Relaxed crystal structures

K2Mn3S4 (Ibam), relaxed in r2SCAN+rVV10:
{"group": "Ibam", "cell": {"a": 5.664, "b": 10.988, "c": 13.172}, "sites": [["K", "8j", 0.2361, 0.3783, 0], ["Mn", "4a", 0, 0, 0.25], ["Mn", "8g", 0, 0.2632, 0.25], ["S", "16k", 0.2272, 0.1322, 0.144]]}

K2CoMn2S4 (Ibam), relaxed in r2SCAN+rVV10:
{"group": "Ibam", "cell": {"a": 5.632, "b": 10.703, "c": 13.11}, "sites": [["K", "8j", 0.2372, 0.3779, 0], ["Co", "4a", 0, 0, 0.25], ["Mn", "8g", 0, 0.267, 0.25], ["S", "16k", 0.2242, 0.1271, 0.1458]]}

Na2Mn3S4 (Ibam), relaxed in r2SCAN+rVV10:
{"group": "Ibam", "cell": {"a": 5.632, "b": 10.46, "c": 12.736}, "sites": [["Na", "8j", 0.2617, 0.3717, 0], ["Mn", "4a", 0, 0, 0.25], ["Mn", "8g", 0, 0.2684, 0.25], ["S", "16k", 0.2251, 0.1322, 0.1364]]}

K2Mn2CrS4 (Ibam), relaxed in r2SCAN+rVV10:
{"group": "Ibam", "cell": {"a": 5.552, "b": 10.87, "c": 13.383}, "sites": [["K", "8j", 0.2311, 0.3793, 0], ["Cr", "4a", 0, 0, 0.25], ["Mn", "8g", 0, 0.2693, 0.25], ["S", "16k", 0.2144, 0.1347, 0.1427]]}

K2Mn2FeS4 (Ibam), relaxed in r2SCAN+rVV10:
{"group": "Ibam", "cell": {"a": 5.651, "b": 10.647, "c": 13.184}, "sites": [["K", "8j", 0.2376, 0.3777, 0], ["Fe", "4a", 0, 0, 0.25], ["Mn", "8g", 0, 0.2627, 0.25], ["S", "16k", 0.2295, 0.1277, 0.145]]}

Tl2Mn3S4 (Ibam), relaxed in r2SCAN+rVV10:
{"group": "Ibam", "cell": {"a": 5.679, "b": 11.001, "c": 13.184}, "sites": [["Tl", "8j", 0.2317, 0.3765, 0], ["Mn", "4a", 0, 0, 0.25], ["Mn", "8g", 0, 0.2647, 0.25], ["S", "16k", 0.2251, 0.1331, 0.1448]]}

K2Mn2VS4 (Ibam), relaxed in r2SCAN+rVV10:
{"group": "Ibam", "cell": {"a": 5.593, "b": 11.001, "c": 13.103}, "sites": [["K", "8j", 0.2315, 0.3777, 0], ["V", "4a", 0, 0, 0.25], ["Mn", "8g", 0, 0.2626, 0.25], ["S", "16k", 0.2233, 0.1314, 0.1447]]}

Cs2Mn2VS4 (Ibam), relaxed in r2SCAN+rVV10:
{"group": "Ibam", "cell": {"a": 5.748, "b": 11.375, "c": 14.018}, "sites": [["Cs", "8j", 0.2312, 0.3787, 0], ["V", "4a", 0, 0, 0.25], ["Mn", "8g", 0, 0.2616, 0.25], ["S", "16k", 0.223, 0.1321, 0.1556]]}

Tl2Mn2CrS4 (Ibam), relaxed in r2SCAN+rVV10:
{"group": "Ibam", "cell": {"a": 5.559, "b": 10.842, "c": 13.471}, "sites": [["Tl", "8j", 0.226, 0.3782, 0], ["Cr", "4a", 0, 0, 0.25], ["Mn", "8g", 0, 0.2728, 0.25], ["S", "16k", 0.2091, 0.1362, 0.1437]]}
